Relaxed point defects in Te6Sb3As (R3m)

Each is one defect in a periodic cell, named by the atoms that it adds and removes. Nearby atoms may have rearranged, and its site needn't be the most stable one. Unless it was free, the lattice is the bulk crystal's, which may come from another functional.

One interstitial Sb atom (As7Sb22Te42, charge -3), relaxed in r2SCAN+rVV10:
71
Lattice="-8.4497 -7.3177 0 2.1124 -10.9765 0 0 -2.4392 20.4647" pbc="T T T"
Te -4.363 -15.025 0.185
Sb -3.153 -12.116 0.243
Te -6.161 -11.208 0.222
Te -4.115 -7.599 0.233
Te 0.144 -7.347 0.208
Sb 0.088 -10.499 1.431
Sb -0.068 -2.783 1.455
Sb -0.989 -13.255 1.769
Sb -2.023 -6.349 1.823
Sb -6.305 -13.7 2.01
Sb -6.194 -6.274 1.959
Sb -4.206 -10.026 2.114
Te -2.007 -8.669 3.803
Te -6.291 -16.048 3.921
Te -4.21 -4.983 3.894
Te 0.024 -4.965 3.895
Te -4.094 -12.326 4.03
Te -6.429 -8.728 3.971
Te 0.068 -12.138 4.387
Sb -4.181 -7.401 5.718
Sb -6.211 -11.114 5.804
Sb -4.254 -14.861 5.873
Sb 0.031 -7.368 5.876
Sb -2.102 -3.672 5.95
Sb -6.234 -18.393 6.084
Sb -2.102 -11.032 6.1
Te -6.345 -13.539 7.612
Te -2.107 -6.257 7.584
Te -4.028 -17.136 7.699
Te -2.156 -13.493 7.701
Te -4.357 -9.79 7.688
Te 0.04 -9.746 7.721
Te -0.026 -2.556 7.688
Te -6.263 -15.841 10.405
Te -4.207 -12.178 10.412
Te 0.019 -12.118 10.411
Te -6.344 -8.525 10.445
Te -2.109 -8.521 10.423
Te 0.009 -4.853 10.406
Te -4.145 -4.843 10.408
Sb -6.369 -10.943 12.143
Sb -2.116 -10.915 12.144
Sb -0.004 -7.247 12.14
Sb -6.355 -18.227 12.181
Sb -4.231 -14.571 12.177
Sb -4.227 -7.229 12.157
Sb -2.144 -3.58 12.197
Te -2.076 -5.97 14.044
Te -6.318 -13.414 14.111
Te -2.095 -13.386 14.133
Te -4.198 -17.063 14.171
Te -4.269 -9.694 14.15
Te -0.004 -9.707 14.159
Te -0.003 -2.382 14.182
As 0.067 -12.091 15.832
As -4.304 -12.044 15.839
As -2.209 -8.391 15.838
As -6.358 -15.79 15.885
As -2.122 -15.74 15.919
As -6.371 -8.438 15.922
As -0.041 -4.883 15.959
Te -2.229 -10.661 17.246
Te -6.39 -18.248 17.424
Te -4.209 -14.599 17.372
Te -6.326 -10.992 17.418
Te -4.275 -7.253 17.431
Te 0.016 -7.299 17.404
Te 0.074 -14.624 17.45
Te -1.483 -12.585 19.592
Te -2.007 -6.397 20.1
Te -8.117 -10.057 20.415

One interstitial Sb atom (As7Sb22Te42, charge -2, atomic moments summing to 0.6 μB), relaxed in r2SCAN+rVV10:
71
Lattice="-8.4497 -7.3177 0 2.1124 -10.9765 0 0 -2.4392 20.4647" pbc="T T T"
Te -8.142 -7.543 0.001
Te -4.371 -15 0.146
Te -6.183 -11.176 0.221
Te -4.129 -7.573 0.237
Te 0.125 -7.351 0.208
Sb -3.203 -12.159 0.304
Sb 0.055 -10.418 1.452
Sb -0.064 -2.717 1.508
Sb -0.962 -13.233 1.785
Sb -2.032 -6.338 1.85
Sb -6.325 -13.673 2.012
Sb -6.194 -6.231 1.985
Sb -4.254 -9.952 2.131
Te -2.019 -8.661 3.848
Te -6.288 -16.047 3.932
Te -6.424 -8.708 3.932
Te 0.018 -4.956 3.908
Te -4.181 -4.941 3.905
Te -4.108 -12.325 4.044
Te 0.089 -12.15 4.405
Sb -6.209 -11.119 5.836
Sb -4.159 -7.385 5.759
Sb -4.226 -14.834 5.886
Sb 0.051 -7.365 5.886
Sb -2.094 -3.681 5.987
Sb -6.237 -18.384 6.117
Sb -2.095 -11.04 6.087
Te -6.329 -13.519 7.626
Te -2.098 -6.268 7.605
Te -4.047 -17.134 7.721
Te -2.146 -13.494 7.714
Te -4.332 -9.774 7.679
Te 0.054 -9.746 7.724
Te -0.003 -2.551 7.712
Te -6.272 -15.838 10.388
Te -4.211 -12.165 10.39
Te 0.021 -12.133 10.392
Te -6.345 -8.523 10.423
Te -2.109 -8.525 10.399
Te -4.149 -4.85 10.387
Te 0.008 -4.859 10.386
Sb -4.23 -14.574 12.149
Sb -6.365 -10.947 12.122
Sb -2.114 -10.92 12.127
Sb -4.235 -7.25 12.134
Sb -0.001 -7.261 12.116
Sb -6.355 -18.236 12.161
Sb -2.145 -3.591 12.171
Te -2.083 -5.994 14.046
Te -4.202 -17.058 14.144
Te -6.315 -13.414 14.088
Te -2.1 -13.391 14.116
Te -4.263 -9.705 14.132
Te 0.001 -9.716 14.133
Te 0.002 -2.39 14.161
As -4.294 -12.079 15.848
As 0.059 -12.117 15.823
As -2.201 -8.404 15.844
As -6.346 -15.825 15.859
As -2.115 -15.776 15.899
As -6.37 -8.483 15.908
As -0.031 -4.911 15.931
Te -2.223 -10.694 17.26
Te -6.39 -18.253 17.408
Te -4.218 -14.613 17.367
Te 0.087 -14.645 17.418
Te -6.332 -10.997 17.41
Te -4.266 -7.269 17.416
Te 0.008 -7.317 17.393
Te -1.51 -12.698 19.586
Te -1.981 -6.392 20.149

One interstitial As atom (As8Sb21Te42, charge +1), relaxed in r2SCAN+rVV10:
71
Lattice="-8.4497 -7.3177 0 2.1124 -10.9765 0 0 -2.4392 20.4647" pbc="T T T"
Te -4.189 -14.658 0.016
Te -2.085 -10.968 0.035
Te -8.411 -7.324 0.012
Te -2.072 -3.68 0.026
Te -6.247 -11.012 0.078
Te 0.046 -7.357 0.064
Te -4.111 -7.293 0.101
Sb -6.29 -13.438 1.783
Sb -2.092 -13.407 1.753
Sb -4.174 -9.734 1.807
Sb 0.005 -9.738 1.794
Sb -6.301 -6.081 1.772
Sb -2.054 -6.077 1.802
Sb 0.031 -2.42 1.763
Te -6.326 -15.884 3.77
Te -4.188 -12.216 3.767
Te 0.02 -12.231 3.769
Te -6.305 -8.543 3.781
Te -2.072 -8.547 3.772
Te -4.207 -4.904 3.756
Te 0.063 -4.88 3.793
Sb -4.199 -14.657 5.727
Sb -6.309 -10.996 5.749
Sb -2.08 -3.69 5.734
Sb -6.315 -18.321 5.755
Sb -2.077 -10.998 5.766
Sb -4.204 -7.341 5.791
Sb 0.03 -7.332 5.759
Te -4.223 -17.085 7.484
Te -6.315 -13.43 7.464
Te -2.121 -13.44 7.453
Te -4.209 -9.778 7.503
Te 0.011 -9.782 7.483
Te -2.083 -6.103 7.495
Te -0.02 -2.469 7.464
Te -6.461 -8.582 10.229
Te -6.424 -15.822 10.326
Te -2.188 -15.83 10.348
Te -0.157 -12.197 10.285
Te -2.162 -8.51 10.327
Te -4.311 -12.197 10.392
Te -0.034 -4.874 10.357
Sb -6.474 -18.278 11.918
Sb -6.457 -10.931 12.034
Sb -4.322 -7.276 12.004
Sb -2.203 -10.925 12.108
Sb -0.123 -7.267 12.092
Sb -2.252 -3.617 12.052
Sb -4.398 -14.561 12.175
Te -2.361 -6.152 13.929
Te -2.189 -13.384 14.026
Te -4.39 -17.157 14.05
Te -6.436 -13.358 14.138
Te -4.273 -9.725 14.124
Te -0.065 -9.722 14.061
Te -0.068 -2.374 14.166
As -2.384 -15.865 15.762
As -4.233 -12.201 15.789
As -0.118 -12.014 15.825
As -2.294 -8.552 15.759
As -0.595 -4.566 15.763
As -6.393 -15.791 15.862
As -6.425 -8.374 15.913
Te -0.417 -14.504 17.299
Te -2.15 -10.904 17.343
Te -6.419 -18.252 17.403
Te -4.308 -14.63 17.353
Te -4.313 -7.211 17.36
Te 0.058 -7.479 17.511
Te -5.831 -10.81 17.616
As 0.387 -4.792 18.048

One interstitial As atom (As8Sb21Te42, charge +3), relaxed in r2SCAN+rVV10:
71
Lattice="-8.4497 -7.3177 0 2.1124 -10.9765 0 0 -2.4392 20.4647" pbc="T T T"
Te -4.18 -7.312 0.015
Te -4.191 -14.635 0.06
Te -6.33 -10.973 0.095
Te 0.023 -7.299 0.093
Sb -2.086 -13.389 1.731
Sb -6.336 -6.115 1.742
Sb 0.039 -9.793 1.75
Sb -4.106 -9.702 1.767
Sb -2.126 -6.032 1.763
Sb -0.065 -2.4 1.769
Sb -6.325 -13.386 1.976
Te 0.017 -12.183 3.714
Te -2.092 -8.547 3.718
Te -6.315 -15.875 3.762
Te -4.179 -12.18 3.765
Te -6.33 -8.54 3.757
Te -4.209 -4.865 3.755
Te -0.003 -4.861 3.765
Sb -4.207 -14.653 5.727
Sb -6.306 -10.994 5.739
Sb -4.208 -7.337 5.685
Sb -6.293 -18.343 5.761
Sb -2.083 -10.97 5.822
Sb 0.032 -7.333 5.771
Sb -2.119 -3.677 5.78
Te -4.214 -17.086 7.449
Te -6.361 -13.421 7.467
Te -2.129 -13.421 7.509
Te 0.024 -9.754 7.512
Te -4.214 -9.745 7.472
Te -2.111 -6.095 7.46
Te 0.013 -2.455 7.482
Te -6.281 -15.861 10.348
Te -4.25 -12.197 10.338
Te -2.086 -8.556 10.317
Te -6.33 -8.52 10.319
Te -2.089 -15.836 10.386
Te -0.007 -12.228 10.359
Te -0.01 -4.866 10.387
Sb -2.11 -11.016 12.04
Sb -4.234 -7.291 12.033
Sb 0.009 -7.349 12.023
Sb -6.357 -18.272 12.064
Sb -4.26 -14.588 12.119
Sb -6.406 -10.964 12.067
Sb -2.157 -3.651 12.198
Te -4.189 -17.097 14.056
Te -6.363 -13.378 14.05
Te -2.137 -13.423 14.137
Te -0.036 -9.799 14.051
Te -2.079 -6.124 14.142
Te 0.013 -2.419 14.138
Te -4.245 -9.784 14.174
As -6.345 -15.915 15.592
As -1.913 -16.07 15.766
As -4.406 -12.164 15.909
As -0.198 -12.24 15.872
As -2.236 -8.753 15.881
As -6.237 -8.52 15.869
As 0.013 -4.64 15.871
Te -6.344 -18.189 17.323
Te -4.351 -14.661 17.327
Te 0.042 -7.349 17.293
Te -0.014 -14.639 17.391
Te -2.199 -11.027 17.44
Te -6.371 -10.901 17.437
Te -4.175 -7.374 17.405
As -6.42 -15.685 18.866
Te -2.064 -13.419 20.456
Te -8.416 -9.747 20.453
Te -2.088 -6.087 20.46

One interstitial As atom (As8Sb21Te42, charge +5), relaxed in r2SCAN+rVV10:
71
Lattice="-8.4497 -7.3177 0 2.1124 -10.9765 0 0 -2.4392 20.4647" pbc="T T T"
Te -6.345 -10.929 0.015
Te -4.196 -7.313 0.009
Te -2.087 -3.689 0.014
Sb -6.3 -13.39 1.69
Sb -2.13 -13.411 1.745
Sb -4.221 -9.749 1.713
Sb 0.089 -9.674 1.734
Sb -6.307 -6.093 1.733
Sb -2.11 -6.104 1.744
Sb -0.009 -2.469 1.769
Te -6.367 -15.85 3.66
Te -4.234 -12.213 3.717
Te -6.327 -8.547 3.724
Te -4.238 -4.879 3.729
Te 0.001 -4.84 3.717
Te 0.005 -12.158 3.751
Te -2.11 -8.538 3.754
Sb -6.325 -18.317 5.7
Sb -6.335 -10.984 5.749
Sb -2.127 -10.984 5.709
Sb -4.224 -7.321 5.728
Sb -2.097 -3.652 5.691
Sb -4.207 -14.626 5.774
Sb -0.05 -7.343 5.76
Te -0.027 -9.759 7.441
Te -2.133 -6.066 7.45
Te -0.021 -2.431 7.438
Te -4.233 -17.066 7.465
Te -6.358 -13.422 7.475
Te -2.141 -13.406 7.453
Te -4.247 -9.759 7.462
Te -4.25 -12.231 10.343
Te -6.342 -8.534 10.303
Te -2.126 -8.532 10.32
Te -6.338 -15.863 10.416
Te -2.097 -15.826 10.407
Te -0.006 -12.222 10.388
Te -0.028 -4.862 10.416
Sb -2.145 -11.038 12.021
Sb -6.385 -10.947 12.045
Sb -4.215 -7.328 11.961
Sb -6.375 -18.308 12.053
Sb -4.252 -14.636 12.14
Sb -0.034 -7.295 12.112
Sb -2.157 -3.646 12.274
Te -6.378 -13.328 14.117
Te -0.1 -9.872 14.099
Te -4.163 -17.134 14.165
Te -2.123 -13.409 14.184
Te -2.152 -6.058 14.242
Te 0.009 -2.476 14.226
Te -4.193 -9.737 14.268
As -6.358 -17.002 15.637
As -0.101 -4.774 15.916
As -2.016 -15.907 16.032
As -0.084 -12.405 15.974
As -6.202 -8.725 16.04
As -4.114 -11.981 16.101
As -2.192 -8.526 16.064
As -6.253 -14.721 16.44
Te -0.008 -14.694 17.504
Te -6.281 -10.962 17.541
Te -2.092 -10.919 17.546
Te -4.192 -7.354 17.543
Te -6.344 -18.666 17.731
Te -0.127 -7.184 17.679
Te -3.904 -14.346 17.91
Te -6.318 -20.688 20.425
Te -2.113 -13.469 20.377
Te -4.189 -17.068 20.459
Te 0.022 -9.74 20.456

One interstitial As atom (As8Sb21Te42, charge -1), loosely relaxed in r2SCAN+rVV10:
71
Lattice="-8.4497 -7.3177 0 2.1124 -10.9765 0 0 -2.4392 20.4647" pbc="T T T"
Te -4.234 -7.338 0.033
Te 0.029 -7.327 0.036
Te -2.103 -3.65 0.035
Te -4.242 -14.704 0.1
Te -6.338 -10.972 0.121
Te -8.44 -7.319 0.051
Te -2.04 -10.888 0.162
Sb -2.124 -6.087 1.733
Sb -6.365 -13.419 1.822
Sb -2.115 -13.411 1.812
Sb 0.021 -9.703 1.834
Sb -6.36 -6.107 1.786
Sb -0.009 -2.429 1.805
Sb -4.24 -9.721 1.853
Te -6.288 -15.856 3.843
Te -4.221 -12.211 3.785
Te -0.008 -12.191 3.791
Te -6.364 -8.579 3.822
Te -2.105 -8.519 3.782
Te -4.217 -4.898 3.773
Te -0.023 -4.89 3.784
Sb -6.341 -18.324 5.798
Sb -4.204 -14.665 5.783
Sb -6.342 -11.009 5.782
Sb -2.092 -11.008 5.773
Sb 0.022 -7.351 5.781
Sb -4.219 -7.348 5.777
Sb -2.113 -3.684 5.775
Te -4.219 -17.093 7.503
Te -6.347 -13.457 7.511
Te -2.115 -13.397 7.523
Te -4.243 -9.781 7.505
Te -0.006 -9.767 7.529
Te -2.13 -6.108 7.491
Te -0.006 -2.474 7.516
Te -6.299 -15.914 10.3
Te -4.253 -12.226 10.309
Te -2.144 -8.609 10.333
Te -6.343 -8.546 10.334
Te -0.068 -4.911 10.299
Te -2.121 -15.835 10.37
Te 0.033 -12.21 10.375
Sb -6.376 -11.005 12.016
Sb -0.075 -7.339 11.968
Sb -6.366 -18.292 12.104
Sb -4.281 -14.633 12.075
Sb -2.145 -11.037 12.134
Sb -2.23 -3.683 12.133
Sb -4.29 -7.354 12.17
Te -6.396 -13.441 13.993
Te -0.081 -9.875 14.013
Te -4.325 -9.749 13.967
Te -2.04 -6.176 13.974
Te -4.221 -17.025 14.099
Te -2.157 -13.462 14.118
Te -0.034 -2.445 14.107
As -0.096 -12.144 15.774
As -6.487 -8.476 15.803
As -0.093 -4.863 15.814
As -1.911 -16.077 15.866
As -6.539 -15.757 15.916
As -4.61 -12.245 15.879
As -2.241 -8.742 15.915
Te 0.1 -14.741 17.33
Te -6.467 -10.866 17.334
Te -0.201 -7.407 17.339
Te -6.379 -18.24 17.368
As -5.402 -14.069 17.436
Te -2.203 -11.021 17.38
Te -4.195 -7.462 17.354
Te -3.162 -15.101 18.025

One interstitial As atom (As8Sb21Te42, charge -3), loosely relaxed in r2SCAN+rVV10:
71
Lattice="-8.4497 -7.3177 0 2.1124 -10.9765 0 0 -2.4392 20.4647" pbc="T T T"
Te -2.056 -10.964 0.046
Te -6.331 -10.981 0.08
Te -8.407 -7.35 0.081
Te -4.214 -7.316 0.056
Te -0.001 -7.286 0.074
Te -2.079 -3.631 0.069
Te -4.216 -14.627 0.202
Sb -4.205 -9.738 1.772
Sb -0.003 -9.738 1.783
Sb -2.111 -6.088 1.788
Sb 0.005 -2.425 1.808
Sb -6.351 -13.393 1.885
Sb -2.086 -13.376 1.863
Sb -6.33 -6.113 1.869
Te -6.332 -15.858 3.819
Te -4.229 -12.184 3.812
Te 0.031 -12.163 3.797
Te -6.318 -8.562 3.806
Te -2.109 -8.524 3.789
Te -4.225 -4.864 3.807
Te -0.033 -4.87 3.845
Sb -6.312 -18.316 5.817
Sb -4.219 -14.663 5.828
Sb -6.328 -10.992 5.819
Sb -2.092 -10.982 5.806
Sb -4.212 -7.333 5.794
Sb 0.012 -7.329 5.818
Sb -2.118 -3.659 5.814
Te 0.001 -9.774 7.541
Te -4.201 -9.748 7.533
Te -2.135 -6.071 7.53
Te -0.009 -2.438 7.544
Te -4.23 -17.082 7.551
Te -6.357 -13.42 7.552
Te -2.162 -13.385 7.553
Te -6.362 -15.87 10.243
Te -2.087 -15.792 10.257
Te 0.03 -12.259 10.274
Te -4.288 -12.178 10.282
Te -6.24 -8.57 10.276
Te -2.009 -8.507 10.281
Te 0.021 -4.867 10.416
Sb -6.324 -18.254 11.929
Sb -4.194 -14.69 11.949
Sb -4.263 -7.283 11.979
Sb -2.083 -10.979 12.068
Sb -0.059 -7.323 12.146
Sb -6.299 -11.034 12.16
Sb -2.065 -3.601 12.167
Te -4.218 -17.061 13.84
Te -2.288 -13.391 13.923
Te 0.053 -9.912 13.877
Te -4.113 -9.606 13.928
Te -6.355 -13.39 14.094
Te -2.048 -6.068 14.088
Te -0.012 -2.473 14.121
As 0.061 -4.928 15.569
As -1.82 -8.641 15.831
As -0.258 -12.526 15.91
As -4.325 -11.837 15.924
As -2.757 -15.535 16.171
As -5.75 -8.223 16.169
As -6.416 -16.612 16.301
Te -2.154 -10.959 17.319
Te -0.234 -14.71 17.399
Te -6.331 -10.745 17.37
Te 0.141 -7.468 17.416
As -4.276 -17.086 17.508
Te -3.606 -7.56 17.521
Te -4.312 -13.984 17.56
Te 1.48 -11.436 17.67

One interstitial As atom (As8Sb21Te42, charge +4, atomic moments summing to 0.6 μB), relaxed in r2SCAN+rVV10:
71
Lattice="-8.4497 -7.3177 0 2.1124 -10.9765 0 0 -2.4392 20.4647" pbc="T T T"
Te -6.31 -18.258 -0.002
Te -4.179 -14.601 0.023
Te -2.041 -10.971 0.046
Te -6.325 -10.95 0.005
Te -4.209 -7.305 0.022
Te 0.022 -7.321 0.003
Te -2.124 -3.663 0.026
Sb -6.312 -13.392 1.714
Sb -4.218 -9.727 1.741
Sb -2.1 -6.098 1.745
Sb 0 -2.445 1.747
Sb -2.111 -13.382 1.802
Sb 0.051 -9.71 1.769
Sb -6.321 -6.075 1.754
Te -4.226 -12.192 3.744
Te -6.337 -8.54 3.734
Te -2.115 -8.539 3.744
Te -0.001 -4.846 3.737
Te -6.321 -15.818 3.753
Te 0.015 -12.157 3.764
Te -4.224 -4.885 3.762
Sb -6.317 -18.295 5.726
Sb -4.209 -14.63 5.741
Sb -2.116 -10.987 5.745
Sb -4.224 -7.319 5.738
Sb -0.024 -7.334 5.74
Sb -2.104 -3.658 5.728
Sb -6.344 -10.986 5.753
Te -4.223 -17.056 7.466
Te -6.371 -13.433 7.466
Te -2.114 -13.393 7.48
Te -4.244 -9.761 7.479
Te -0.005 -9.74 7.465
Te -2.136 -6.067 7.458
Te -0.007 -2.437 7.459
Te -4.273 -12.261 10.313
Te -6.33 -8.548 10.321
Te -2.111 -8.542 10.308
Te -6.332 -15.888 10.405
Te -2.088 -15.837 10.406
Te 0.013 -12.228 10.376
Te -0.027 -4.878 10.42
Sb -2.138 -11.031 11.979
Sb -4.209 -7.345 11.984
Sb -6.374 -18.315 12.063
Sb -4.259 -14.64 12.125
Sb -6.357 -10.978 12.057
Sb -0.027 -7.316 12.115
Sb -2.14 -3.671 12.244
Te -0.148 -9.917 14.044
Te -6.365 -13.343 14.089
Te -4.145 -17.141 14.154
Te -2.126 -13.423 14.173
Te -4.2 -9.748 14.207
Te -2.127 -6.081 14.199
Te 0.007 -2.494 14.211
As -6.369 -16.918 15.607
As -0.078 -12.38 15.948
As -0.137 -4.781 15.918
As -2.04 -15.875 15.97
As -6.207 -8.747 15.993
As -4.094 -12.02 16.051
As -2.205 -8.521 16.087
As -6.307 -14.653 16.498
Te -0.017 -14.665 17.493
Te -6.28 -10.989 17.524
Te -2.092 -10.936 17.538
Te -4.229 -7.362 17.51
Te -6.33 -18.593 17.637
Te -3.891 -14.414 17.746
Te -0.275 -7.188 17.741

One interstitial Te atom (As7Sb21Te43, charge +2), loosely relaxed in r2SCAN+rVV10:
71
Lattice="-8.4497 -7.3177 0 2.1124 -10.9765 0 0 -2.4392 20.4647" pbc="T T T"
Te -6.3 -18.236 0.023
Te -4.206 -14.561 0.01
Te -4.209 -7.294 0.017
Te -2.087 -3.589 0.013
Te -6.377 -10.87 0.09
Te -2.129 -10.849 0.127
Sb -6.349 -13.343 1.748
Sb -6.309 -6.053 1.75
Sb -2.1 -6.042 1.723
Sb -2.116 -13.347 1.818
Sb 0.085 -9.655 1.773
Sb -0.016 -2.374 1.787
Sb -4.265 -9.665 1.858
Te -6.31 -15.793 3.742
Te -4.191 -4.831 3.727
Te -4.232 -12.146 3.763
Te -0.006 -12.11 3.784
Te -2.103 -8.47 3.765
Te -6.36 -8.447 3.762
Te -0.001 -4.821 3.754
Sb -2.096 -10.948 5.734
Sb -4.199 -7.299 5.728
Sb 0.024 -7.294 5.723
Sb -2.094 -3.633 5.718
Sb -6.329 -18.249 5.77
Sb -4.184 -14.618 5.75
Sb -6.332 -10.943 5.758
Te -6.321 -13.368 7.446
Te -2.102 -6.056 7.436
Te -4.206 -17.026 7.487
Te -2.118 -13.362 7.461
Te -4.235 -9.709 7.455
Te -0.002 -9.698 7.476
Te -0.015 -2.384 7.468
Te -6.26 -15.951 10.16
Te -0.015 -12.254 10.301
Te -4.235 -12.217 10.316
Te -6.319 -8.605 10.294
Te -2.094 -8.602 10.255
Te -4.178 -4.927 10.269
Te 0 -4.891 10.287
Sb -4.212 -14.739 11.902
Sb 0.019 -7.379 11.915
Sb -6.315 -18.379 11.99
Sb -2.135 -11.091 12.05
Sb -4.193 -7.4 12.004
Sb -2.13 -3.718 12.048
Sb -6.383 -11.006 12.077
Te -1.94 -6.273 13.86
Te -4.292 -17.166 13.97
Te -6.292 -13.481 14.045
Te -4.226 -9.782 13.988
Te 0.05 -9.807 14.03
Te -0.034 -2.495 14.008
Te -2.159 -13.457 14.053
As 0.209 -5.163 15.657
As -6.443 -16.059 15.813
As -4.244 -12.171 15.805
As -0.091 -12.163 15.806
As -6.423 -8.727 15.756
As -2.085 -8.723 15.787
Te -2.06 -16.24 15.852
Te -6.386 -18.343 17.339
Te -6.375 -11.008 17.29
Te -2.113 -10.994 17.344
Te -0.009 -7.414 17.303
Te -4.197 -7.71 17.365
Te 0.075 -14.425 17.472
Te -4.678 -14.247 17.597
As -2.335 -15.287 18.35
Te 0.048 -9.701 20.45

One interstitial Te atom (As7Sb21Te43, charge +4), relaxed in r2SCAN+rVV10:
71
Lattice="-8.4497 -7.3177 0 2.1124 -10.9765 0 0 -2.4392 20.4647" pbc="T T T"
Te -6.325 -10.97 0.097
Te -8.4 -7.33 0.066
Te -4.199 -7.327 0.083
Te 0.034 -7.309 0.106
Te -4.261 -14.641 0.204
Te -2.111 -10.922 0.211
Te -2.026 -3.703 0.184
Sb 0.117 -9.709 1.834
Sb -6.308 -6.151 1.828
Sb -6.408 -13.336 1.882
Sb -4.304 -9.728 1.862
Sb -2.131 -6.192 1.864
Sb 0.06 -2.376 1.855
Sb -2.119 -13.392 2.119
Te -6.32 -15.872 3.824
Te -2.11 -8.553 3.843
Te -6.326 -8.522 3.812
Te -0.004 -4.856 3.846
Te -4.246 -12.185 3.86
Te 0.032 -12.182 3.855
Te -4.21 -4.904 3.85
Sb -4.21 -14.663 5.848
Sb -2.095 -11.003 5.849
Sb 0.02 -7.336 5.763
Sb -2.121 -3.67 5.831
Sb -6.323 -18.28 5.914
Sb -6.374 -10.994 5.882
Sb -4.18 -7.369 5.873
Te -6.347 -13.421 7.537
Te -2.105 -6.111 7.531
Te -4.209 -17.076 7.596
Te -2.149 -13.421 7.562
Te -4.219 -9.777 7.572
Te 0.005 -9.74 7.551
Te -0.039 -2.445 7.595
Te -6.308 -15.874 10.322
Te -0.023 -12.184 10.333
Te -2.106 -8.522 10.339
Te -4.168 -4.882 10.34
Te -4.234 -12.179 10.4
Te -6.332 -8.576 10.363
Te 0.027 -4.861 10.382
Sb -6.333 -18.342 12.004
Sb -4.201 -14.655 12.042
Sb 0.01 -7.284 12.016
Sb -2.179 -10.943 12.079
Sb -4.24 -7.291 12.078
Sb -2.147 -3.622 12.078
Sb -6.358 -10.962 12.198
Te -2.082 -6.107 14.05
Te -4.246 -17.101 14.058
Te -6.299 -13.446 14.135
Te -2.13 -13.394 14.055
Te -0.001 -9.777 14.148
Te -4.211 -9.732 14.117
Te -0.031 -2.449 14.131
As -2.114 -15.909 15.516
As -1.951 -8.546 15.843
As 0.193 -5.074 15.779
As -6.407 -15.992 15.893
As -0.136 -12.08 15.895
As -4.204 -12 15.856
As -6.595 -8.619 15.853
Te -4.275 -14.615 17.276
Te -0.016 -14.608 17.278
Te -4.214 -7.31 17.265
Te -6.423 -18.319 17.445
Te -6.36 -10.995 17.378
Te -2.132 -10.9 17.429
Te 0.054 -7.367 17.405
Te -2.076 -15.843 18.927

One interstitial Te atom (As7Sb21Te43, charge -2), loosely relaxed in r2SCAN+rVV10:
71
Lattice="-8.4497 -7.3177 0 2.1124 -10.9765 0 0 -2.4392 20.4647" pbc="T T T"
Sb -6.259 -13.451 1.726
Sb -2.066 -13.422 1.718
Sb -4.174 -9.786 1.68
Sb 0.077 -9.795 1.657
Sb -6.275 -6.11 1.691
Sb -2.066 -6.118 1.664
Sb 0.048 -2.482 1.683
Te -6.231 -15.949 3.655
Te -4.196 -12.236 3.689
Te 0.075 -12.243 3.728
Te -6.279 -8.561 3.716
Te -2.04 -8.587 3.654
Te -4.153 -4.883 3.66
Te 0.079 -4.93 3.664
Sb -4.135 -7.4 5.613
Sb 0.095 -7.42 5.598
Sb -6.287 -18.377 5.699
Sb -4.163 -14.698 5.671
Sb -6.267 -10.995 5.692
Sb -2.031 -11.032 5.671
Sb -2.006 -3.733 5.672
Te -1.928 -6.224 7.324
Te -4.165 -17.143 7.39
Te -2.036 -13.456 7.406
Te -6.316 -13.446 7.388
Te 0.004 -9.809 7.412
Te -4.188 -9.736 7.396
Te 0.039 -2.494 7.453
Sb -4.221 -14.624 9.935
Te -3.664 -5.355 9.865
Te -4.324 -11.701 10.335
Te -6.756 -16.017 10.457
Te -0.08 -12.22 10.519
Te -6.436 -8.479 10.628
Te 0.045 -4.847 10.635
Te -2.171 -8.567 10.669
Sb -2.563 -3.717 11.961
Sb -4.295 -7.269 12.238
Sb -6.457 -10.902 12.391
Sb -2.248 -10.929 12.37
Sb -0.045 -7.265 12.427
Sb -6.453 -18.342 12.456
Te -3.461 -14.832 12.575
Te -6.263 -13.421 14.303
Te -0.061 -9.744 14.333
Te -4.233 -9.641 14.263
Te -2.142 -6.053 14.338
Te -0.028 -2.438 14.391
Te -4.333 -17.296 14.475
Te -1.911 -13.18 14.653
As -2.191 -8.3 16.003
As 0.341 -5.044 16.002
As -6.56 -8.411 16.124
As -6.355 -15.962 16.162
As -2.059 -15.74 16.22
As -4.182 -12.173 16.227
As -0.22 -12.211 16.401
Te -4.227 -14.596 17.636
Te -0.02 -7.371 17.591
Te -4.182 -7.217 17.606
Te -0.06 -14.629 17.708
Te -6.359 -11.176 17.716
Te -2.234 -10.901 17.73
Te -6.169 -18.121 17.784
Te -4.071 -17.094 20.436
Te -2.077 -13.429 20.42
Te -8.364 -9.807 20.383
Te -4.175 -9.785 20.4
Te 0.078 -9.804 20.423
Te -2.041 -6.106 20.424
Te -6.284 -13.505 20.454
